Relaxed structures: MgMoO4

In MgMoO4, every Mg atom was replaced by Ca or Zn. Each began in the structure of MgMoO4, and the atoms and the lattice relaxed within its symmetry.

MgMoO4 (P2/c), relaxed in optB86b-vdW (VASP):
{"group": "P2/c", "cell": {"a": 4.692, "b": 5.703, "c": 4.902, "beta": 90.09}, "sites": [["Mg", "2e", 0, 0.1763, 0.75], ["Mo", "2f", 0.5, 0.3123, 0.25], ["O", "4g", 0.2436, 0.1213, 0.0984], ["O", "4g", 0.2828, 0.3933, 0.5607]]}

MgMoO4 (P2/c), relaxed in vdW-DF3-opt2 (Quantum ESPRESSO):
{"group": "P2/c", "cell": {"a": 4.699, "b": 5.711, "c": 4.903, "beta": 90.03}, "sites": [["Mg", "2e", 0, 0.1764, 0.75], ["Mo", "2f", 0.5, 0.3124, 0.25], ["O", "4g", 0.2431, 0.1214, 0.098], ["O", "4g", 0.2831, 0.3938, 0.5609]]}

CaMoO4 (P4/nbm), relaxed in r2SCAN (our DFT code):
{"group": "P4/nbm", "origin": 2, "cell": {"a": 5.572, "c": 4.945}, "sites": [["Ca", "2a", 0.25, 0.25, 0], ["Mo", "2d", 0.25, 0.75, 0.5], ["O", "8m", 0.0764, 0.5764, 0.2688]]}

CaMoO4 (P4/nbm), relaxed in optB86b-vdW (VASP):
{"group": "P4/nbm", "origin": 2, "cell": {"a": 5.554, "c": 4.944}, "sites": [["Ca", "2a", 0.25, 0.25, 0], ["Mo", "2d", 0.25, 0.75, 0.5], ["O", "8m", 0.0752, 0.5752, 0.2677]]}

CaMoO4 (P4/nbm), relaxed in vdW-DF3-opt2 (Quantum ESPRESSO):
{"group": "P4/nbm", "origin": 2, "cell": {"a": 5.556, "c": 4.949}, "sites": [["Ca", "2a", 0.25, 0.25, 0], ["Mo", "2d", 0.25, 0.75, 0.5], ["O", "8m", 0.0748, 0.5748, 0.2675]]}

ZnMoO4 (P2/c), relaxed in optB86b-vdW (VASP):
{"group": "P2/c", "cell": {"a": 4.687, "b": 5.755, "c": 4.897, "beta": 90.21}, "sites": [["Mo", "2f", 0.5, 0.3123, 0.25], ["O", "4g", 0.245, 0.123, 0.0962], ["O", "4g", 0.2825, 0.3953, 0.5609], ["Zn", "2e", 0, 0.1868, 0.75]]}

ZnMoO4 (P2/c), relaxed in vdW-DF3-opt2 (Quantum ESPRESSO):
{"group": "P2/c", "cell": {"a": 4.686, "b": 5.755, "c": 4.893, "beta": 90.19}, "sites": [["Mo", "2f", 0.5, 0.3124, 0.25], ["O", "4g", 0.2441, 0.1227, 0.0951], ["O", "4g", 0.2822, 0.3957, 0.5612], ["Zn", "2e", 0, 0.187, 0.75]]}
